Relaxed crystal structures

NaMgSiAs4P (I-4), relaxed in r2SCAN:
{"group": "I-4", "cell": {"a": 6.354, "c": 9.22}, "sites": [["Mg", "2a", 0, 0, 0], ["Na", "2c", 0, 0.5, 0.25], ["Si", "2b", 0, 0, 0.5], ["P", "2d", 0, 0.5, 0.75], ["As", "8g", 0.3043, 0.2397, 0.1232]]}

Ca2MgAs2 (Cmc21), relaxed in r2SCAN:
{"group": "Cmc2_1", "cell": {"a": 4.292, "b": 16.239, "c": 7.263}, "sites": [["Ca", "4a", 0, 0.2986, 0.54], ["Ca", "4a", 0, 0.4647, 0.2013], ["Mg", "4a", 0, 0.0975, 0.358], ["As", "4a", 0, 0.0612, -0.0056], ["As", "4a", 0, 0.3234, -0.0489]]}

MgSiAs2 (P21), relaxed in r2SCAN:
{"group": "P2_1", "cell": {"a": 8.295, "b": 6.608, "c": 10.439, "beta": 100.3}, "sites": [["Si", "2a", 0.433, 0.001, 0.7872], ["Si", "2a", 0.3006, 0, 0.121], ["Si", "2a", 0.1157, -0.0017, 0.4483], ["Mg", "2a", 0.9388, 0.0014, 0.7686], ["Mg", "2a", 0.7802, -0.0032, 0.1024], ["Mg", "2a", 0.6105, -0.0013, 0.4501], ["As", "2a", 0.4497, 0.3587, 0.7826], ["As", "2a", 0.3082, 0.3579, 0.1363], ["As", "2a", 0.0982, 0.3553, 0.4643], ["As", "2a", 0.9176, 0.3964, 0.7742], ["As", "2a", 0.7747, 0.3953, 0.0982], ["As", "2a", 0.6293, 0.3916, 0.4324]]}

MgSiAs2 (C222), relaxed in r2SCAN:
{"group": "C222", "cell": {"a": 26.765, "b": 5.869, "c": 5.944}, "sites": [["Si", "2a", 0, 0, 0], ["Si", "4e", 0.5979, 0, 0], ["Si", "4f", 0.6994, 0, 0.5], ["Mg", "2c", 0.5, 0, 0.5], ["Mg", "4f", 0.1046, 0, 0.5], ["Mg", "4e", 0.2008, 0, 0], ["As", "8l", 0.0511, 0.2393, 0.2241], ["As", "8l", 0.1503, 0.2898, 0.7554], ["As", "4k", 0.25, 0.25, 0.29]]}
